Relaxed point defects in InGa15As16 (P3m1)

Each is one defect in a periodic cell, named by the atoms that it adds and removes. Nearby atoms may have rearranged, and its site needn't be the most stable one. Unless it was free, the lattice is the bulk crystal's, which may come from another functional.

Ga in place of one As atom (As127Ga121In8, charge -2), relaxed in r2SCAN:
256
Lattice="-12.0412 -6.952 -13.2404 -12.0412 -6.952 13.2404 -8.0275 13.904 -13.2404" pbc="T T T"
Ga -18.035 5.778 -23.133
As -20.067 2.333 -20.702
As -22.072 5.793 -20.702
As -18.064 5.792 -20.699
As -16.066 9.258 -20.701
Ga -14.068 10.412 -19.856
Ga -22.072 3.494 -19.841
Ga -18.057 3.491 -19.844
Ga -20.068 6.945 -19.761
Ga -16.072 6.938 -19.842
As -20.07 0.016 -17.397
As -16.045 -0.015 -17.386
As -22.092 3.471 -17.385
As -18.047 3.467 -17.387
As -14.04 3.473 -17.397
Ga -20.068 6.947 -17.371
As -16.037 6.941 -17.386
Ga -18.072 -1.157 -16.586
Ga -14.039 -1.176 -16.586
Ga -24.074 2.32 -16.59
Ga -20.071 2.341 -16.562
Ga -16.064 2.32 -16.593
Ga -18.117 5.826 -16.604
Ga -14.049 5.804 -16.594
Ga -12.051 9.284 -16.589
As -16.053 -4.636 -14.067
As -26.166 -1.208 -14.134
As -21.99 -1.199 -14.127
As -18.14 -1.199 -14.127
As -13.968 -1.21 -14.131
As -28.091 2.317 -14.073
As -20.065 2.33 -14.071
As -12.035 2.312 -14.063
As -24.074 2.417 -14.127
As -16.055 2.417 -14.131
As -17.956 5.735 -14.124
As -14.132 5.75 -14.131
As -16.067 9.261 -14.068
As -12.047 9.363 -14.131
As -10.114 12.697 -14.127
Ga -14.052 3.482 -13.252
In -12.041 -6.953 -13.199
Ga -22.065 -3.468 -13.248
Ga -18.064 -3.466 -13.243
Ga -14.04 -3.474 -13.24
Ga -28.089 -0.007 -13.248
In -24.081 0.009 -13.223
Ga -20.063 0.011 -13.248
In -16.05 0.011 -13.222
Ga -12.04 -0.017 -13.242
Ga -26.075 3.481 -13.244
Ga -22.074 3.494 -13.23
Ga -18.051 3.496 -13.237
Ga -16.067 6.936 -13.229
In -12.046 6.947 -13.224
Ga -14.059 10.419 -13.247
Ga -10.042 10.421 -13.249
As -16.06 -6.952 -10.776
As -26.097 -3.476 -10.767
As -22.074 -3.477 -10.769
As -18.063 -3.473 -10.767
As -14.049 -3.475 -10.772
As -10.029 -3.471 -10.773
As -28.095 0 -10.778
As -20.069 -0.001 -10.766
As -12.042 -0.007 -10.765
As -22.081 3.471 -10.751
As -18.062 3.476 -10.758
As -14.056 3.478 -10.771
As -10.034 3.48 -10.769
As -16.056 6.951 -10.752
As -8.028 6.954 -10.768
As -10.039 10.422 -10.778
As -12.044 -6.952 -10.609
As -24.087 -0.002 -10.622
As -16.055 0.002 -10.622
As -12.046 6.949 -10.622
Ga -14.082 -8.129 -9.896
Ga -24.086 -4.637 -9.944
Ga -20.068 -4.612 -9.896
Ga -16.055 -4.635 -9.931
Ga -12.04 -4.598 -9.888
Ga -26.114 -1.169 -9.893
Ga -22.062 -1.168 -9.903
Ga -18.079 -1.166 -9.899
Ga -14.035 -1.171 -9.894
Ga -10.048 -1.166 -9.89
Ga -24.087 2.335 -9.887
Ga -20.069 2.32 -9.93
Ga -16.062 2.34 -9.896
Ga -12.046 2.319 -9.944
Ga -8.028 2.342 -9.899
Ga -18.062 5.791 -9.904
Ga -14.072 5.784 -9.893
Ga -10.02 5.788 -9.898
Ga -12.043 9.288 -9.892
Ga -8.028 9.277 -9.928
As -24.079 -4.636 -7.47
As -16.041 -4.644 -7.462
As -12.038 -4.642 -7.457
As -20.064 2.316 -7.462
As -12.038 2.316 -7.47
As -22.082 -8.115 -7.429
As -18.051 -8.11 -7.433
As -28.094 -4.626 -7.436
As -20.064 -4.625 -7.432
As -26.098 -1.162 -7.433
As -22.062 -1.164 -7.438
As -18.064 -1.167 -7.436
As -14.037 -1.169 -7.433
As -10.037 -1.169 -7.429
As -24.085 2.323 -7.426
As -16.054 2.326 -7.434
As -8.024 2.331 -7.434
As -18.055 5.793 -7.437
As -14.056 5.786 -7.431
As -10.022 5.793 -7.433
As -6.027 5.793 -7.435
As -12.036 9.279 -7.432
Ga -20.065 -6.955 -6.615
Ga -16.033 -6.963 -6.601
Ga -24.082 -6.947 -6.617
Ga -26.079 -3.481 -6.619
Ga -22.078 -3.483 -6.617
Ga -18.039 -3.491 -6.617
Ga -14.027 -3.493 -6.603
Ga -10.046 -3.495 -6.599
Ga -24.08 -0.01 -6.62
Ga -20.06 0.002 -6.62
Ga -16.047 -0.002 -6.622
Ga -12.037 0.002 -6.616
Ga -8.028 0.002 -6.615
Ga -22.067 3.47 -6.621
Ga -18.063 3.477 -6.619
Ga -14.038 3.468 -6.62
Ga -10.04 3.474 -6.616
Ga -6.011 3.476 -6.616
Ga -20.07 6.948 -6.619
Ga -16.054 6.96 -6.618
Ga -12.042 6.953 -6.621
Ga -8.023 6.976 -6.618
As -22.069 -10.435 -4.153
As -18.065 -10.427 -4.158
As -24.094 -6.94 -4.157
As -22.09 -3.481 -4.156
As -18.05 -3.483 -4.155
As -6.041 -3.486 -4.157
As -20.058 0.012 -4.162
As -12.039 0.006 -4.154
As -4.017 0.012 -4.156
As -22.07 3.469 -4.161
As -18.078 3.481 -4.16
As -14.043 3.461 -4.16
As -10.047 3.467 -4.155
As -6.006 3.48 -4.156
As -16.058 6.964 -4.158
As -16.073 -6.962 -4.145
As -20.093 -6.949 -4.141
As -14.045 -3.461 -4.145
As -10.038 -3.462 -4.142
As -24.058 -0.002 -4.145
As -16.061 0.015 -4.146
As -8.019 0.021 -4.14
As -12.051 6.937 -4.144
Ga -18.062 -8.097 -3.351
Ga -13.996 -8.072 -3.362
Ga -12.045 -4.704 -3.359
Ga -14.052 -1.166 -3.352
Ga -14.064 5.776 -3.351
Ga -20.058 -11.578 -3.307
Ga -22.102 -8.112 -3.344
Ga -24.093 -4.631 -3.3
Ga -20.07 -4.614 -3.343
Ga -16.036 -4.644 -3.322
Ga -8.053 -4.648 -3.317
Ga -22.05 -1.161 -3.347
Ga -18.067 -1.164 -3.346
Ga -10.028 -1.167 -3.348
Ga -6.015 -1.17 -3.345
Ga -20.072 2.318 -3.309
Ga -16.066 2.337 -3.35
Ga -12.045 2.308 -3.3
Ga -8.02 2.344 -3.341
Ga -4.016 2.32 -3.297
Ga -18.058 5.793 -3.344
Ga -10.022 5.787 -3.347
As -24.08 -11.495 -0.886
As -22.154 -8.158 -0.889
As -17.976 -8.156 -0.889
As -14.15 -8.171 -0.882
As -20.058 -4.539 -0.884
As -12.041 -4.512 -0.88
As -21.989 -1.204 -0.889
As -18.133 -1.209 -0.888
As -13.966 -1.211 -0.89
As -10.112 -1.213 -0.887
As -5.943 -1.212 -0.889
As -16.054 2.414 -0.894
As -8.022 2.415 -0.884
As -17.983 5.751 -0.89
As -16.041 -4.645 -0.831
As -20.067 2.315 -0.836
As -12.039 2.317 -0.822
Ga -22.073 -10.426 -0.004
In -20.059 -6.956 0.02
Ga -16.041 -6.971 0.01
In -12.039 -6.952 -0.038
Ga -22.061 -3.473 -0.007
Ga -18.044 -3.481 -0.008
Ga -14.03 -3.481 0.008
Ga -10.051 -3.483 0.012
Ga -20.059 -0.011 -0.006
In -16.043 -0.001 0.018
Ga -12.038 -0.018 -0.009
In -8.032 -0.003 0.019
Ga -4.02 -0.012 -0.006
Ga -18.054 3.478 -0.013
Ga -14.053 3.48 -0.004
As -18.058 -10.426 2.475
As -16.059 -6.955 2.488
As -18.063 -3.473 2.474
As -14.049 -3.476 2.485
As -10.036 -3.474 2.49
As -6.019 -3.475 2.475
As -12.04 -0.007 2.47
As -18.062 3.475 2.46
As -20.066 -6.95 2.622
As -12.047 -6.953 2.586
As -16.053 -0.002 2.618
As -8.028 0.002 2.62
Ga -20.068 -11.587 3.313
Ga -14.059 -8.116 3.34
Ga -16.057 -4.635 3.306
Ga -12.044 -4.628 3.341
Ga -8.028 -4.633 3.312
Ga -18.08 -1.164 3.341
Ga -14.031 -1.172 3.345
Ga -10.049 -1.167 3.349
Ga -6.003 -1.167 3.347
Ga -16.064 2.336 3.343
Ga -18.043 -8.12 3.354
As -18.056 -8.119 5.816
As -14.057 -8.116 5.807
As -16.056 -4.635 5.775
As -12.039 -4.63 5.807
As -8.024 -4.631 5.779
As -14.038 -1.166 5.806
Ga -16.055 -6.947 6.623
Ga -14.052 -3.486 6.619
Ga -10.027 -3.483 6.626
Ga -6.02 -3.476 6.622
Ga -16.049 0.001 6.619
As -12.05 -6.955 9.097
As -14.055 -3.491 9.081
Ga -14.069 -8.121 9.899
Ga -12.044 -4.626 9.9
